Relaxed structures from a DFT study of Zn on Al's site near the interface of amorphous Al2O3 on amorphous InGaZn4O7

They can include metastable forms and reference structures, such as a clean host or a free molecule. Learned potentials proposed many of the starting structures, and made any amorphous part.

A periodic cell (Al51Ga11In11O155Zn45, charge +1), relaxed in HSE06:
273
Lattice="11 0 0 0 11 0 0 0 25.5228" pbc="T T T"
Al 3.598 1.358 0.005
Zn 3.546 4.389 0.036
Zn 0.554 1.386 0.19
O 5.501 3.908 0.17
O 8.554 7.768 0.166
Al 10.681 4.591 0.324
Zn 2.222 6.982 0.369
Zn 5.086 8.62 0.361
Ga 6.608 0.496 0.492
Zn 10.497 7.862 0.561
O 6.98 9.729 0.55
In 7.569 5.824 0.677
O 3.197 8.852 0.766
Zn 8.597 2.284 1.409
O 2.99 5.615 1.415
O 6.001 7.2 1.415
O 3.93 1.858 1.664
O 10.426 1.558 1.809
O 6.839 1.354 2.095
O 7.769 3.968 2.062
O 10.873 4.464 2.106
O 0.878 7.578 2.138
In 7.739 8.45 2.099
In 5.715 3.199 2.265
Zn 4.458 6.514 2.382
O 8.642 6.572 2.528
Zn 1.371 5.674 2.585
Zn 2.382 8.894 2.616
Zn 10.708 10.884 2.747
O 9.548 9.338 2.92
Ga 3.06 0.965 3.043
O 1.679 10.682 3.019
Zn 0.331 2.784 3.161
O 4.866 4.87 3.308
In 8.944 4.819 3.635
Zn 10.51 7.707 3.593
O 3.801 7.911 3.623
O 6.966 9.588 3.616
O 4.393 0.015 3.846
O 2.18 2.442 3.797
Zn 6.301 0.645 3.862
O 5.547 2.544 4.356
Zn 5.315 8.918 4.436
O 1.971 5.451 4.456
Ga 8.647 10.007 4.572
O 10.278 0.157 4.749
O 10.215 3.389 4.689
In 3.449 3.842 4.65
Zn 5.771 5.693 4.833
O 0.935 8.387 4.904
O 9.976 6.291 5.011
Zn 2.616 7.305 5.085
Zn 1.038 10.34 5.11
O 7.682 0.419 5.344
O 7.595 5.006 5.286
O 6.356 7.354 5.539
Zn 4.247 0.423 5.744
In 0.396 4.818 5.742
O 8.946 8.613 5.735
Zn 9.425 1.527 5.93
Ga 8.132 6.859 5.896
O 4.655 4.626 6.093
O 2.386 0.18 6.215
In 6.452 3.202 6.191
O 5.132 9.726 6.19
In 10.74 7.932 6.625
O 1.81 3.561 6.683
O 3.249 7.721 6.857
Zn 6.653 10.807 6.915
O 5.367 1.444 7.009
Zn 1.525 1.638 7.043
O 8.193 2.428 7.154
Zn 5.304 8.112 7.211
O 0.575 6.137 7.427
Zn 2.723 9.565 7.48
O 10.708 1.444 7.604
O 0.73 9.391 7.619
O 8.763 6.93 7.716
Zn 4.711 5.108 7.978
O 6.281 4.033 8.2
Zn 2.332 6.782 8.251
Ga 1.99 3.817 8.534
O 5.632 6.757 8.52
O 6.815 9.698 8.482
Zn 4.254 1.16 8.576
Zn 9.719 2.837 8.55
Zn 0.041 10.826 8.682
Zn 7.022 2.354 8.817
Zn 7.343 5.627 8.824
O 2.582 2.107 8.913
O 3.844 10.284 8.911
Zn 10.291 5.697 8.972
O 3.137 5.106 9.115
In 8.359 8.53 9.135
O 8.82 4.459 9.338
O 0.432 3.98 9.461
O 9.53 10.126 9.775
O 5.699 1.399 9.935
O 2.432 7.702 9.895
O 8.604 2.029 10.101
Zn 5.761 10.262 10.118
O 10.504 7.098 10.283
O 1.2 10.961 10.283
O 7.57 7.096 10.4
Zn 5.555 7.291 10.374
In 2.886 9.608 10.684
Ga 8.62 0.387 10.91
In 2.172 1.685 10.992
Ga 8.457 3.664 11.107
Ga 1.138 7.244 11.077
Zn 3.5 5.1 11.198
O 4.809 8.857 11.237
Ga 5.43 2.459 11.398
O 6.638 3.873 11.353
Zn 0.437 4.368 11.418
Zn 10.827 9.964 11.422
O 7.198 10.443 11.441
O 3.733 3.179 11.544
Zn 9.018 6.94 11.706
O 3.504 0.308 11.835
O 9.625 4.916 11.85
O 4.966 6.146 11.915
O 1.742 5.745 12.069
O 1.232 8.792 12.065
O 0.778 2.629 12.229
O 9.862 0.418 12.266
Zn 6.482 5.295 12.743
O 9.425 8.626 12.652
O 8.49 2.612 12.891
Zn 4.756 7.844 12.956
Zn 7.773 9.556 13.041
O 5.649 1.632 13.147
Ga 10.225 1.983 13.213
Al 4.146 0.531 13.429
O 7.994 6.227 13.608
Zn 0.037 8.51 13.674
Zn 9.644 5.257 13.796
O 3.038 7.514 13.88
Zn 4.328 3.257 14.044
Al 2.035 6.054 14.015
Ga 7.136 2.438 14.106
O 6.328 8.316 14.118
Zn 1.624 2.691 14.152
O 0.242 6.62 14.228
O 3.219 1.645 14.32
O 6.202 4.082 14.317
O 2.744 4.424 14.264
O 4.249 9.983 14.348
O 10.519 3.702 14.389
O 0.215 1.287 14.603
O 7.27 10.601 14.63
Al 2.898 8.902 14.928
O 1.254 9.578 14.863
Al 7.544 7.299 14.96
Al 5.819 9.771 15.266
Al 0.375 10.906 15.546
O 7.837 1.892 15.749
O 8.995 7.84 15.806
Al 8.15 0.192 15.991
Al 5.9 4.769 16.042
O 4.365 5.721 16.033
O 1.844 6.004 16.011
Al 0.191 6.632 16.037
O 9.758 10.428 16.043
O 4.618 3.288 16.128
Al 10.736 3.725 16.104
Al 2.996 4.447 16.165
O 1.483 3.245 16.28
O 6.865 6.359 16.275
O 5.382 0.188 16.527
O 10.065 5.375 16.541
O 3.145 8.431 16.59
O 6.371 8.917 16.719
O 7.426 4.142 16.916
Al 9.663 8.917 16.974
Al 4.874 1.805 17.056
O 0.239 8.093 17.051
O 1.088 0.385 17.155
O 9.923 2.762 17.263
Al 3.502 6.526 17.41
Al 7.962 2.539 17.517
Al 8.472 5.435 17.47
Al 1.687 2.085 17.592
O 7.76 0.049 17.727
Al 1.793 8.649 17.733
O 3.32 1.626 17.816
Al 6.405 7.5 17.824
O 3.058 4.75 17.961
Al 6.086 10.299 17.998
O 1.517 10.412 18.133
O 6.176 2.402 18.157
O 5.012 6.583 18.444
O 7.788 6.655 18.593
O 2.432 7.31 18.626
O 9.449 9.438 18.66
O 1.099 2.93 18.992
O 9.142 4.593 19.009
O 8.741 1.944 19.114
Al 10.165 3.102 19.103
O 5.958 8.848 19.074
O 5.299 0.247 19.336
Al 8.894 0.173 19.251
Zn 3.48 0.809 19.526
Al 2.526 4.224 19.544
Al 5.787 3.079 19.708
O 6.452 4.695 20.029
O 1.139 5.368 20.027
Al 9.996 8.46 19.994
O 0.759 8.577 20.022
O 3.948 3.03 20.127
Al 8.208 5.623 20.126
Al 5.207 5.943 20.073
O 10.557 0.366 20.331
Al 2.073 6.996 20.325
O 9.471 6.917 20.459
O 3.58 5.554 20.618
Al 5.038 8.664 20.562
O 7.788 10.812 20.588
Al 0.871 10.204 20.692
O 2.308 0.16 20.807
Al 6.159 0.361 20.909
O 10.466 3.152 20.939
O 3.323 8.307 20.965
O 5.978 2.113 21.181
O 5.854 7.171 21.179
Al 0.526 4.487 21.402
O 9.514 9.157 21.567
O 5.286 9.997 21.649
Al 10.675 1.577 21.698
Al 4.359 2.638 21.875
O 2.128 3.849 21.995
O 8.334 5.585 21.997
O 1.81 6.674 22.117
Al 9.044 7.329 22.159
Al 8.464 10.495 22.222
Al 3.265 5.345 22.5
O 0.829 10.098 22.521
Al 2.32 0.318 22.595
O 9.216 1.176 22.567
O 3.934 1.144 22.686
Al 2.985 8.07 22.745
O 4.705 4.101 22.826
O 1.067 1.673 22.865
O 6.832 0.322 22.971
O 10.745 4.885 22.954
O 7.638 7.956 22.985
O 4.209 6.822 23.143
Al 5.982 7.222 23.061
Al 8.912 4.641 23.339
O 10.415 7.511 23.294
O 7.53 3.412 23.406
Al 5.06 10.541 23.367
Al 7.852 1.686 23.546
O 3.238 9.846 23.464
Al 10.603 9.281 23.551
Al 1.641 3.299 23.725
Al 0.802 6.379 23.66
O 8.966 9.947 23.889
Al 6.03 4.249 24.019
O 2.263 5.11 24.069
O 5.74 8.859 24.07
O 6.547 5.901 24.207
O 1.927 7.881 24.208
Al 7.686 8.885 24.542
O 3.018 2.746 24.704
O 5.023 0.423 25.037
Al 2.107 9.57 25.01
O 0.392 3.188 25.056
O 9.066 4.759 25.12
O 0.291 9.492 25.217
O 7.972 1.478 25.263
O 2.145 0.342 25.413
O 0.343 6.162 25.431

A periodic cell (Al51Ga11In11O155Zn45, net moment 1 μB), relaxed in HSE06:
273
Lattice="11 0 0 0 11 0 0 0 25.5228" pbc="T T T"
Al 3.598 1.343 0.021
Zn 3.554 4.384 0.042
Zn 0.546 1.359 0.164
O 5.501 3.878 0.17
O 8.545 7.763 0.176
Al 10.674 4.594 0.338
Zn 2.238 6.962 0.343
Zn 5.074 8.636 0.35
Ga 6.616 0.494 0.49
Zn 10.501 7.888 0.47
O 6.972 9.724 0.562
In 7.558 5.827 0.664
O 3.184 8.837 0.761
Zn 8.604 2.284 1.413
O 2.988 5.612 1.424
O 5.992 7.206 1.412
O 3.942 1.849 1.681
O 10.43 1.557 1.815
O 6.848 1.351 2.099
O 7.767 3.968 2.062
O 10.858 4.48 2.123
O 0.86 7.592 2.119
In 7.733 8.45 2.102
In 5.715 3.192 2.259
Zn 4.455 6.521 2.377
O 8.626 6.577 2.547
Zn 1.361 5.697 2.576
Zn 2.366 8.891 2.599
Zn 10.706 10.89 2.76
O 9.534 9.352 2.933
Ga 3.055 0.961 3.046
O 1.675 10.678 3.038
Zn 0.33 2.789 3.155
O 4.869 4.873 3.304
In 8.939 4.82 3.632
Zn 10.493 7.704 3.565
O 3.792 7.915 3.622
O 6.957 9.586 3.626
O 2.176 2.444 3.799
O 4.391 0.014 3.853
Zn 6.299 0.643 3.857
O 5.542 2.544 4.358
Zn 5.296 8.93 4.435
O 1.964 5.458 4.45
In 3.446 3.852 4.637
Ga 8.641 10.01 4.578
O 10.212 3.391 4.692
O 10.275 0.16 4.763
Zn 5.767 5.702 4.828
O 0.924 8.386 4.891
O 9.966 6.3 5.016
Zn 2.608 7.312 5.082
Zn 1.036 10.338 5.121
O 7.676 0.425 5.346
O 7.589 5.008 5.285
O 6.351 7.358 5.548
Zn 4.247 0.442 5.744
In 0.391 4.827 5.739
O 8.933 8.622 5.753
Zn 9.425 1.54 5.928
Ga 8.128 6.861 5.898
O 4.647 4.634 6.087
O 2.388 0.195 6.215
In 6.449 3.21 6.185
O 5.117 9.734 6.193
In 10.737 7.94 6.613
O 1.805 3.574 6.682
O 3.247 7.726 6.854
Zn 6.646 10.811 6.912
O 5.367 1.453 7.014
Zn 1.524 1.652 7.041
O 8.191 2.442 7.149
Zn 5.311 8.122 7.219
O 0.567 6.151 7.423
Zn 2.733 9.574 7.474
O 10.706 1.459 7.603
O 0.734 9.411 7.588
O 8.751 6.928 7.721
Zn 4.704 5.12 7.973
O 6.274 4.045 8.192
Zn 2.325 6.79 8.248
Zn 9.716 2.853 8.55
Ga 1.986 3.829 8.534
O 5.625 6.763 8.528
O 6.799 9.687 8.469
Zn 4.25 1.175 8.582
Zn 0.046 10.834 8.672
Zn 7.015 2.37 8.812
Zn 7.336 5.635 8.828
O 2.574 2.116 8.905
O 3.843 10.295 8.913
Zn 10.282 5.714 8.974
O 3.133 5.12 9.112
In 8.351 8.533 9.135
O 8.815 4.471 9.339
O 0.424 3.999 9.452
O 9.525 10.134 9.743
O 5.7 1.41 9.934
O 2.412 7.721 9.884
O 8.591 2.045 10.091
Zn 5.746 10.264 10.111
O 10.495 7.118 10.284
O 1.196 10.972 10.274
O 7.568 7.105 10.408
Zn 5.553 7.294 10.386
In 2.878 9.618 10.688
Ga 8.608 0.392 10.875
In 2.169 1.695 10.992
Ga 8.453 3.677 11.112
Ga 1.129 7.262 11.081
Zn 3.496 5.112 11.218
O 4.799 8.861 11.237
O 6.633 3.893 11.348
Ga 5.428 2.475 11.398
Zn 0.435 4.39 11.415
Zn 10.815 9.972 11.415
O 7.201 10.428 11.41
O 3.728 3.188 11.507
Zn 9.016 6.964 11.723
O 3.51 0.319 11.823
O 9.623 4.932 11.848
O 4.967 6.156 11.928
O 1.738 5.765 12.065
O 1.236 8.815 12.058
O 9.85 0.441 12.218
O 0.768 2.649 12.205
O 9.447 8.658 12.648
Zn 6.491 5.31 12.756
O 8.487 2.63 12.891
Zn 4.758 7.862 12.969
Zn 7.783 9.576 13.034
O 5.654 1.642 13.139
Ga 10.22 1.989 13.185
Al 4.147 0.542 13.422
O 8.01 6.255 13.604
Zn 0.057 8.575 13.696
Zn 9.66 5.283 13.799
O 3.036 7.539 13.884
Al 2.034 6.075 14.034
Ga 7.14 2.441 14.117
Zn 4.336 3.265 14.072
O 6.355 8.343 14.095
Zn 1.608 2.699 14.161
O 2.75 4.436 14.244
O 0.239 6.665 14.221
O 3.214 1.665 14.29
O 6.215 4.09 14.313
O 4.257 9.996 14.342
O 10.534 3.732 14.393
O 0.209 1.278 14.536
O 7.278 10.63 14.613
Al 2.9 8.925 14.946
O 1.276 9.632 14.869
Al 7.557 7.321 14.97
Al 5.832 9.79 15.254
Al 0.394 10.969 15.593
O 7.834 1.898 15.762
O 9.02 7.829 15.837
Al 8.164 0.194 15.989
Al 5.905 4.786 16.041
O 4.349 5.713 16.022
O 1.831 6.014 15.986
Al 0.19 6.685 16.035
O 9.756 10.418 15.999
O 4.649 3.286 16.128
Al 10.766 3.763 16.11
Al 2.987 4.448 16.154
O 6.803 6.388 16.231
O 1.499 3.262 16.264
O 5.409 0.191 16.514
O 10.106 5.407 16.573
O 3.176 8.428 16.599
O 6.376 8.906 16.696
O 7.444 4.177 16.92
O 0.29 8.151 17.045
Al 9.695 8.942 16.985
Al 4.9 1.806 17.076
O 0.941 0.525 17.156
O 9.893 2.84 17.253
Al 3.515 6.502 17.423
Al 7.982 2.567 17.519
Al 8.55 5.393 17.527
Al 1.684 2.059 17.571
O 7.787 10.997 17.72
O 3.335 1.64 17.799
Al 6.412 7.465 17.795
Al 1.858 8.628 17.772
O 3.056 4.749 17.941
Al 6.118 10.262 17.971
O 6.203 2.411 18.172
O 5.022 6.556 18.445
O 7.787 6.614 18.565
O 2.423 7.247 18.634
O 1.819 10.176 18.619
O 9.491 9.417 18.684
O 1.104 2.954 18.956
O 8.775 1.916 19.086
Al 10.196 3.074 19.109
O 9.162 4.573 19.071
O 5.971 8.815 19.062
Al 8.931 0.151 19.249
O 5.287 0.208 19.266
Zn 3.392 0.449 19.294
Al 2.524 4.207 19.512
Al 5.748 3.092 19.712
O 3.951 3.113 20.111
O 6.452 4.697 20.052
O 1.134 5.321 20.064
Al 8.179 5.611 20.146
Al 5.193 5.936 20.087
Al 9.99 8.475 20.071
O 0.729 8.441 20.177
O 10.585 0.293 20.289
Al 2.029 6.979 20.341
Al 1.036 10.197 20.447
O 9.364 6.952 20.473
O 3.567 5.58 20.634
Al 5.047 8.654 20.56
O 7.78 10.815 20.575
O 2.333 0.306 20.837
Al 6.132 0.359 20.833
O 10.512 3.052 20.947
O 3.319 8.327 20.96
O 5.921 2.083 21.158
O 5.853 7.166 21.192
Al 0.553 4.391 21.415
O 9.476 9.153 21.639
O 5.286 10.014 21.628
Al 10.72 1.46 21.699
Al 4.279 2.624 21.843
O 2.163 3.79 22.033
O 8.347 5.544 22.022
O 1.825 6.647 22.136
Al 9.014 7.294 22.19
Al 8.414 10.494 22.232
O 0.842 10.11 22.429
Al 3.269 5.333 22.505
Al 2.301 0.308 22.597
O 9.221 1.145 22.555
O 3.926 1.146 22.749
Al 2.973 8.069 22.736
O 4.698 4.077 22.824
O 1.048 1.65 22.945
O 6.828 0.32 22.997
O 10.769 4.83 22.959
O 7.622 7.911 23.027
Al 5.962 7.213 23.082
O 4.2 6.822 23.154
Al 8.938 4.593 23.344
O 10.414 7.487 23.286
O 7.539 3.387 23.415
Al 10.585 9.293 23.428
Al 5.048 10.576 23.352
O 3.23 9.84 23.467
Al 7.871 1.664 23.553
Al 0.804 6.363 23.652
Al 1.631 3.283 23.76
O 8.944 9.942 23.9
Al 6.024 4.218 24.009
O 2.267 5.099 24.087
O 5.731 8.87 24.065
O 6.511 5.878 24.225
O 1.923 7.87 24.206
Al 7.676 8.884 24.549
O 2.993 2.739 24.759
Al 2.094 9.563 24.993
O 5.025 0.413 25.06
O 0.38 3.184 25.093
O 9.064 4.755 25.124
O 0.276 9.51 25.132
O 7.992 1.469 25.274
O 0.341 6.157 25.428
O 2.151 0.318 25.47
